Relaxed structures from a DFT study of Cu at the Σ3 (111)[1-10] symmetric tilt grain boundary in fcc Rh

They can include metastable forms and reference structures, such as a clean host or a free molecule. Learned potentials proposed many of the starting structures, and made any amorphous part.

A periodic cell (CuRh143), relaxed in r2SCAN with the first 12 atoms held:
144
Lattice="8.0623 4.6548 0 -8.0623 4.6548 0 0 0 26.3366" pbc="T T T"
Rh -0.672 1.163 0
Rh 2.016 1.164 0
Rh -4.703 3.491 0
Rh -2.016 3.491 0
Rh 0.672 3.491 0
Rh 3.359 3.491 0
Rh 6.047 3.491 0
Rh -3.359 5.818 0
Rh -0.672 5.818 0
Rh 2.016 5.818 0
Rh 4.703 5.818 0
Rh 0.672 8.146 0
Rh 0.672 0.39 2.202
Rh -3.359 2.717 2.202
Rh -0.671 2.717 2.202
Rh 2.016 2.717 2.202
Rh 4.704 2.717 2.2
Rh -4.702 5.045 2.2
Rh -2.016 5.045 2.2
Rh 0.672 5.044 2.202
Rh 3.36 5.045 2.202
Rh 6.047 5.044 2.202
Rh -0.671 7.372 2.202
Rh 2.016 7.372 2.202
Rh -2.015 1.943 4.39
Rh 0.673 1.943 4.39
Rh 3.361 1.943 4.39
Rh -6.046 4.27 4.39
Rh -3.359 4.271 4.39
Rh -0.671 4.27 4.39
Rh 2.016 4.27 4.39
Rh 4.704 4.271 4.39
Rh 7.391 4.27 4.391
Rh -2.015 6.598 4.39
Rh 0.673 6.598 4.391
Rh 3.36 6.598 4.39
Rh -0.67 1.169 6.586
Rh 2.017 1.168 6.585
Rh -4.702 3.497 6.585
Rh -2.013 3.497 6.585
Rh 0.677 3.494 6.593
Rh 3.362 3.497 6.585
Rh 6.048 3.497 6.585
Rh -3.357 5.824 6.59
Rh -0.67 5.823 6.585
Rh 2.018 5.824 6.586
Rh 4.705 5.827 6.593
Rh 0.67 8.149 6.593
Rh 0.675 0.396 8.785
Rh -3.357 2.721 8.783
Rh -0.672 2.722 8.785
Rh 2.017 2.722 8.783
Rh 4.706 2.721 8.785
Rh -4.7 5.05 8.785
Rh -2.014 5.05 8.785
Rh 3.361 5.047 8.785
Rh 6.05 5.047 8.784
Rh 0.673 5.051 8.784
Rh -0.669 7.377 8.783
Rh 2.02 7.376 8.785
Rh -2.017 1.947 10.972
Rh 0.675 1.948 10.972
Rh 3.365 1.944 10.976
Rh -6.039 4.277 10.974
Rh -3.358 4.278 10.976
Rh -0.677 4.277 10.974
Rh 2.016 4.271 10.972
Rh 4.705 4.266 10.974
Rh 7.393 4.271 10.973
Rh -2.017 6.599 10.976
Rh 0.672 6.603 10.973
Rh 3.364 6.601 10.973
Rh -0.671 1.171 13.169
Rh -4.703 3.506 13.169
Rh -2.014 3.506 13.168
Rh 0.672 3.497 13.168
Rh 3.368 3.493 13.168
Rh 6.04 3.494 13.169
Rh -6.039 5.82 13.169
Cu -3.359 5.825 13.168
Rh -0.678 5.82 13.168
Rh 2.017 5.824 13.169
Rh 4.703 5.824 13.168
Rh 0.673 8.152 13.169
Rh -2.016 1.947 15.365
Rh 0.676 1.949 15.365
Rh 3.366 1.944 15.361
Rh -6.038 4.278 15.364
Rh -3.357 4.279 15.361
Rh -0.676 4.278 15.363
Rh 2.017 4.271 15.365
Rh 4.706 4.266 15.363
Rh 7.394 4.271 15.365
Rh -2.017 6.599 15.361
Rh 0.673 6.604 15.365
Rh 3.365 6.602 15.365
Rh 0.675 0.396 17.552
Rh -3.357 2.721 17.554
Rh -0.672 2.722 17.552
Rh 2.017 2.722 17.554
Rh 4.705 2.721 17.552
Rh -4.7 5.05 17.552
Rh -2.014 5.05 17.552
Rh 3.361 5.047 17.552
Rh 6.05 5.047 17.552
Rh 0.673 5.051 17.553
Rh -0.669 7.377 17.554
Rh 2.02 7.376 17.552
Rh 0.677 3.495 19.744
Rh -3.357 5.824 19.747
Rh 4.705 5.828 19.744
Rh 0.67 8.149 19.744
Rh -0.67 1.169 19.75
Rh 2.018 1.168 19.751
Rh -4.702 3.497 19.751
Rh -2.013 3.497 19.752
Rh 3.362 3.497 19.752
Rh 6.048 3.497 19.752
Rh -0.67 5.823 19.752
Rh 2.018 5.824 19.75
Rh -2.014 1.944 21.946
Rh 0.674 1.944 21.946
Rh 3.361 1.943 21.947
Rh -6.045 4.271 21.946
Rh -3.357 4.272 21.947
Rh -0.669 4.271 21.946
Rh 2.018 4.271 21.946
Rh 4.705 4.272 21.946
Rh 7.393 4.271 21.946
Rh -2.014 6.598 21.947
Rh 0.674 6.599 21.946
Rh 3.361 6.598 21.946
Rh 0.672 0.389 24.135
Rh -3.359 2.717 24.134
Rh -0.672 2.717 24.135
Rh 2.016 2.717 24.134
Rh 4.703 2.717 24.136
Rh -4.703 5.045 24.137
Rh -2.016 5.045 24.136
Rh 0.672 5.044 24.135
Rh 3.359 5.045 24.134
Rh 6.047 5.044 24.135
Rh -0.672 7.372 24.135
Rh 2.015 7.372 24.135

A periodic cell (CuRh143), relaxed in r2SCAN with the first 12 atoms held:
144
Lattice="8.0623 4.6548 0 -8.0623 4.6548 0 0 0 26.3366" pbc="T T T"
Rh -0.672 1.163 0
Rh 2.016 1.164 0
Rh -4.703 3.491 0
Rh -2.016 3.491 0
Rh 0.672 3.491 0
Rh 3.359 3.491 0
Rh 6.047 3.491 0
Rh -3.359 5.818 0
Rh -0.672 5.818 0
Rh 2.016 5.818 0
Rh 4.703 5.818 0
Rh 0.672 8.146 0
Rh 0.672 0.389 2.201
Rh -3.359 2.717 2.201
Rh -0.672 2.717 2.202
Rh 2.016 2.717 2.202
Rh 4.704 2.717 2.201
Rh -4.704 5.044 2.201
Rh -2.015 5.045 2.202
Rh 0.673 5.044 2.201
Rh 3.36 5.044 2.202
Rh 6.047 5.045 2.201
Rh -0.672 7.371 2.202
Rh 2.016 7.372 2.201
Rh -2.016 1.946 4.396
Rh 0.672 1.942 4.388
Rh 3.359 1.941 4.388
Rh -6.05 4.268 4.396
Rh -3.36 4.269 4.388
Rh -0.67 4.269 4.387
Rh 2.019 4.267 4.396
Rh 4.704 4.271 4.387
Rh 7.39 4.271 4.387
Rh -2.015 6.597 4.391
Rh 0.673 6.596 4.387
Rh 3.36 6.597 4.388
Rh -0.67 1.165 6.587
Rh 2.018 1.17 6.587
Rh -4.699 3.496 6.587
Rh -2.015 3.496 6.587
Rh 0.67 3.496 6.587
Rh 3.361 3.494 6.587
Rh 6.048 3.494 6.585
Rh -3.357 5.824 6.585
Rh -0.672 5.824 6.585
Rh 2.014 5.825 6.587
Rh 4.703 5.819 6.587
Rh 0.672 8.149 6.587
Rh 0.676 0.392 8.784
Rh -3.355 2.718 8.784
Rh -0.673 2.719 8.784
Rh 2.016 2.724 8.784
Rh 4.706 2.719 8.782
Rh -2.014 5.05 8.781
Rh 3.358 5.046 8.784
Rh 6.048 5.041 8.787
Rh -4.696 5.051 8.786
Rh 0.668 5.051 8.787
Rh -0.672 7.374 8.782
Rh 2.017 7.378 8.784
Rh -2.015 1.945 10.97
Rh 0.673 1.945 10.968
Rh -6.046 4.272 10.97
Rh -3.352 4.282 10.969
Rh -0.677 4.283 10.969
Rh 2.016 4.272 10.97
Rh 4.71 4.262 10.969
Rh -4.691 6.6 10.969
Cu -2.015 6.599 10.96
Rh 0.661 6.599 10.969
Rh 3.36 6.599 10.968
Rh -0.677 8.917 10.969
Rh -0.676 1.169 13.166
Rh 2.016 1.165 13.166
Rh -4.705 3.499 13.166
Rh -2.016 3.498 13.162
Rh 0.674 3.499 13.167
Rh 3.361 3.495 13.162
Rh -3.352 5.828 13.16
Rh -0.68 5.829 13.16
Rh 2.014 5.82 13.166
Rh 4.706 5.824 13.167
Rh -2.015 8.141 13.16
Rh 0.671 8.15 13.162
Rh -2.013 1.947 15.366
Rh 0.675 1.946 15.365
Rh 3.362 1.945 15.364
Rh -6.045 4.273 15.366
Rh -3.358 4.274 15.364
Rh -0.669 4.274 15.363
Rh 2.019 4.273 15.366
Rh 4.706 4.273 15.363
Rh 7.392 4.274 15.364
Rh -2.013 6.601 15.351
Rh 0.674 6.6 15.364
Rh 3.362 6.601 15.365
Rh 0.672 0.393 17.551
Rh -3.358 2.722 17.551
Rh -0.67 2.722 17.551
Rh 2.018 2.72 17.551
Rh 4.705 2.72 17.553
Rh -4.701 5.048 17.554
Rh -2.014 5.049 17.553
Rh 0.673 5.048 17.554
Rh 3.362 5.048 17.551
Rh 6.048 5.048 17.554
Rh -0.672 7.375 17.553
Rh 2.016 7.374 17.551
Rh -0.67 1.169 19.75
Rh 2.017 1.168 19.75
Rh -4.702 3.496 19.75
Rh -2.014 3.496 19.749
Rh 0.674 3.496 19.749
Rh 3.361 3.496 19.749
Rh 2.018 5.823 19.75
Rh 4.705 5.823 19.749
Rh 0.673 8.15 19.749
Rh 6.048 3.496 19.75
Rh -3.357 5.823 19.75
Rh -0.67 5.823 19.75
Rh -2.014 1.943 21.946
Rh 0.674 1.943 21.946
Rh 3.361 1.943 21.947
Rh -6.045 4.27 21.946
Rh -3.358 4.271 21.947
Rh -0.67 4.271 21.947
Rh 2.018 4.27 21.946
Rh 4.705 4.271 21.947
Rh 7.392 4.271 21.947
Rh -2.014 6.598 21.947
Rh 0.673 6.598 21.947
Rh 3.361 6.598 21.946
Rh 0.672 0.39 24.135
Rh -3.359 2.716 24.135
Rh -0.672 2.716 24.135
Rh 2.015 2.717 24.135
Rh 4.703 2.717 24.136
Rh -4.703 5.044 24.136
Rh -2.016 5.044 24.136
Rh 0.672 5.044 24.135
Rh 3.359 5.044 24.135
Rh 6.047 5.044 24.135
Rh -0.672 7.372 24.135
Rh 2.016 7.372 24.135

A slab (CuRh143, net moment 6.8 μB), relaxed in r2SCAN with the first 12 atoms held:
144
Lattice="8.0623 4.6548 0 -8.0623 4.6548 0 0 0 37.06" pbc="T T F"
Rh -0.671 1.163 19.633
Rh -4.702 3.491 19.633
Rh -2.015 3.491 19.633
Rh 0.672 3.491 19.633
Rh 3.36 3.491 19.633
Rh 6.047 3.491 19.633
Rh -6.046 5.818 19.633
Rh -3.359 5.818 19.633
Rh -0.671 5.818 19.633
Rh 2.016 5.818 19.633
Rh 4.704 5.818 19.633
Rh 0.672 8.146 19.633
Rh -0.678 1.16 6.507
Rh -4.709 3.493 6.515
Rh -2.021 3.49 6.516
Rh 0.667 3.486 6.509
Rh 3.357 3.485 6.516
Rh -6.047 5.811 6.515
Cu -3.365 5.814 6.47
Rh -0.683 5.813 6.516
Rh 2.01 5.814 6.507
Rh 4.697 5.816 6.509
Rh -2.025 8.137 6.516
Rh 0.664 8.141 6.51
Rh -2.024 1.936 8.663
Rh 0.672 1.941 8.663
Rh -6.046 4.267 8.662
Rh -3.363 4.277 8.662
Rh -0.679 4.267 8.662
Rh 2.01 4.26 8.663
Rh 4.7 4.259 8.662
Rh -4.696 6.585 8.662
Rh -2.03 6.585 8.662
Rh 0.666 6.595 8.663
Rh 3.361 6.592 8.662
Rh -0.674 8.914 8.663
Rh 0.669 0.388 10.839
Rh -3.363 2.709 10.847
Rh -0.678 2.712 10.839
Rh 2.009 2.714 10.847
Rh 4.7 2.713 10.841
Rh -4.706 5.04 10.841
Rh -2.018 5.04 10.841
Rh 0.668 5.043 10.84
Rh 3.354 5.037 10.839
Rh 6.046 5.037 10.84
Rh -0.672 7.369 10.848
Rh 2.016 7.366 10.839
Rh -0.675 1.161 13.047
Rh -4.707 3.489 13.048
Rh -2.018 3.489 13.048
Rh 0.672 3.486 13.04
Rh 3.357 3.489 13.048
Rh 6.043 3.489 13.048
Rh -6.05 5.815 13.048
Rh -3.362 5.816 13.043
Rh -0.675 5.815 13.048
Rh 2.012 5.816 13.047
Rh 4.7 5.82 13.04
Rh 0.665 8.141 13.04
Rh -2.018 1.938 15.242
Rh 0.67 1.938 15.243
Rh -6.05 4.265 15.242
Rh -3.361 4.266 15.243
Rh -0.673 4.264 15.242
Rh 2.014 4.265 15.242
Rh 4.701 4.266 15.242
Rh -4.704 6.592 15.243
Rh -2.018 6.592 15.243
Rh 0.67 6.593 15.243
Rh 3.358 6.593 15.243
Rh -0.674 8.919 15.243
Rh 0.671 0.387 17.431
Rh -3.36 2.714 17.431
Rh -0.673 2.714 17.431
Rh 2.015 2.714 17.432
Rh -4.703 5.042 17.433
Rh -2.017 5.042 17.433
Rh 0.671 5.042 17.431
Rh 3.359 5.042 17.431
Rh 6.046 5.042 17.431
Rh -3.36 7.368 17.433
Rh -0.673 7.369 17.432
Rh 2.015 7.369 17.431
Rh 0.672 0.388 21.835
Rh -3.359 2.715 21.836
Rh -0.672 2.715 21.835
Rh 2.016 2.715 21.835
Rh 4.703 2.715 21.835
Rh -4.703 5.042 21.835
Rh -2.015 5.042 21.835
Rh 0.672 5.042 21.835
Rh 3.359 5.042 21.835
Rh 6.047 5.042 21.835
Rh -0.672 7.37 21.836
Rh 2.016 7.37 21.835
Rh -2.016 1.939 24.023
Rh 0.671 1.939 24.023
Rh 3.359 1.939 24.023
Rh -6.047 4.266 24.023
Rh -3.36 4.266 24.023
Rh -0.673 4.266 24.023
Rh 2.015 4.266 24.023
Rh 4.702 4.266 24.023
Rh 7.39 4.266 24.023
Rh -2.016 6.593 24.023
Rh 0.671 6.593 24.023
Rh 3.359 6.593 24.023
Rh -0.674 1.162 26.23
Rh 2.014 1.162 26.23
Rh -4.705 3.489 26.23
Rh -2.018 3.49 26.23
Rh 0.67 3.489 26.23
Rh 3.357 3.489 26.23
Rh 6.045 3.489 26.23
Rh -3.361 5.817 26.229
Rh -0.674 5.817 26.23
Rh 2.014 5.817 26.23
Rh 4.701 5.817 26.229
Rh 0.67 8.144 26.23
Rh 0.671 0.387 28.408
Rh -3.361 2.714 28.408
Rh -0.673 2.714 28.408
Rh 2.014 2.714 28.408
Rh 4.702 2.714 28.408
Rh -4.704 5.042 28.408
Rh -2.017 5.042 28.408
Rh 0.671 5.041 28.408
Rh 3.358 5.042 28.408
Rh 6.045 5.042 28.408
Rh -0.673 7.369 28.408
Rh 2.014 7.369 28.408
Rh -2.019 1.937 30.561
Rh 0.668 1.937 30.561
Rh 3.356 1.937 30.561
Rh -6.05 4.265 30.561
Rh -3.363 4.265 30.561
Rh -0.675 4.264 30.561
Rh 2.012 4.264 30.561
Rh 4.7 4.264 30.561
Rh 7.387 4.264 30.561
Rh -2.019 6.592 30.561
Rh 0.668 6.592 30.561
Rh 3.356 6.592 30.561

A slab (CuRh143, net moment 3.4 μB), relaxed in r2SCAN with the first 12 atoms held:
144
Lattice="8.0623 4.6548 0 -8.0623 4.6548 0 0 0 37.06" pbc="T T F"
Rh -0.671 1.163 19.633
Rh -4.702 3.491 19.633
Rh -2.015 3.491 19.633
Rh 0.672 3.491 19.633
Rh 3.36 3.491 19.633
Rh 6.047 3.491 19.633
Rh -6.046 5.818 19.633
Rh -3.359 5.818 19.633
Rh -0.671 5.818 19.633
Rh 2.016 5.818 19.633
Rh 4.704 5.818 19.633
Rh 0.672 8.146 19.633
Rh -0.678 1.16 6.508
Rh 2.01 1.16 6.508
Rh -4.709 3.487 6.508
Rh -2.022 3.487 6.508
Rh 0.666 3.487 6.508
Rh 3.353 3.487 6.508
Rh 6.041 3.487 6.508
Rh -3.365 5.814 6.508
Rh -0.678 5.814 6.508
Rh 2.01 5.814 6.508
Rh 4.697 5.814 6.508
Rh 0.666 8.142 6.508
Rh -2.019 1.937 8.662
Rh 0.669 1.937 8.662
Rh 3.356 1.937 8.661
Rh -6.05 4.264 8.661
Rh -3.362 4.264 8.661
Rh -0.675 4.264 8.662
Rh 2.013 4.264 8.662
Rh 4.7 4.264 8.662
Rh 7.387 4.264 8.661
Rh -2.019 6.592 8.662
Rh 0.669 6.592 8.662
Rh 3.356 6.592 8.662
Rh 0.668 0.385 10.84
Rh -3.363 2.713 10.84
Rh -0.675 2.712 10.84
Rh 2.012 2.712 10.84
Rh 4.699 2.712 10.84
Rh -4.707 5.04 10.84
Rh -2.019 5.04 10.84
Rh 0.668 5.04 10.84
Rh 3.356 5.04 10.84
Rh 6.043 5.04 10.84
Rh -0.676 7.367 10.84
Rh 2.012 7.367 10.84
Rh -0.675 1.161 13.046
Rh 2.012 1.161 13.045
Rh -4.706 3.488 13.045
Rh -2.019 3.489 13.045
Rh 0.668 3.489 13.046
Rh 3.356 3.488 13.045
Rh 6.043 3.489 13.046
Rh -3.363 5.816 13.045
Rh -0.675 5.816 13.046
Rh 2.012 5.816 13.046
Rh 4.7 5.816 13.046
Rh 0.669 8.143 13.045
Rh -2.018 1.938 15.242
Rh 0.67 1.938 15.243
Rh 3.357 1.938 15.242
Rh -6.049 4.265 15.242
Rh -3.361 4.265 15.242
Rh -0.674 4.265 15.242
Rh 2.013 4.265 15.242
Rh 4.701 4.265 15.242
Rh 7.388 4.265 15.242
Rh -2.018 6.592 15.243
Rh 0.67 6.592 15.242
Rh 3.357 6.593 15.243
Rh 0.671 0.387 17.43
Rh -3.36 2.714 17.431
Rh -0.673 2.714 17.432
Rh 2.015 2.714 17.431
Rh 4.702 2.714 17.431
Rh -4.704 5.042 17.431
Rh -2.016 5.042 17.431
Rh 0.671 5.042 17.433
Rh 3.359 5.042 17.432
Rh 6.046 5.042 17.433
Rh -0.673 7.369 17.432
Rh 2.015 7.369 17.431
Rh -3.357 2.715 21.831
Rh -0.667 2.712 21.842
Rh 2.017 2.716 21.831
Rh 4.703 2.717 21.832
Rh -7.391 5.041 21.832
Rh -4.702 5.043 21.835
Rh -2.014 5.041 21.832
Rh 0.672 5.042 21.834
Rh 3.36 5.048 21.842
Rh 6.047 5.042 21.835
Rh -0.676 7.367 21.842
Rh 2.015 7.37 21.831
Rh -2.019 1.939 24.022
Rh 0.673 1.938 24.025
Rh -6.045 4.267 24.021
Rh -3.361 4.267 24.021
Rh -0.674 4.269 24.022
Rh 2.014 4.263 24.022
Rh 4.704 4.263 24.022
Rh 7.392 4.269 24.022
Rh -4.703 6.591 24.021
Rh -2.018 6.592 24.024
Rh 0.675 6.594 24.022
Rh 3.359 6.595 24.025
Rh -0.676 1.164 26.231
Rh 2.011 1.164 26.222
Rh -4.705 3.486 26.222
Rh -2.024 3.493 26.231
Rh 0.667 3.491 26.231
Rh 3.357 3.482 26.231
Rh -3.358 5.819 26.222
Rh -0.671 5.819 26.231
Rh 2.015 5.814 26.231
Rh 4.701 5.814 26.231
Rh -2.014 8.145 26.231
Rh 0.676 8.148 26.231
Rh -3.37 2.727 28.405
Rh -0.676 2.716 28.404
Rh 2.021 2.699 28.405
Rh -7.375 5.043 28.404
Cu -4.704 5.041 28.366
Rh -2.033 5.044 28.404
Rh 0.671 5.041 28.407
Rh 3.358 5.037 28.404
Rh 6.046 5.042 28.407
Rh -3.366 7.354 28.404
Rh -0.67 7.371 28.405
Rh 2.024 7.382 28.404
Rh 0.67 1.937 30.546
Rh -6.037 4.272 30.527
Rh -3.375 4.273 30.528
Rh -4.705 6.577 30.528
Rh -2.018 6.592 30.547
Rh 3.357 6.593 30.546
Rh -2.021 1.94 30.553
Rh -0.679 4.266 30.552
Rh 2.014 4.261 30.553
Rh 4.699 4.26 30.552
Rh 0.672 6.594 30.553
Rh -0.671 8.921 30.553
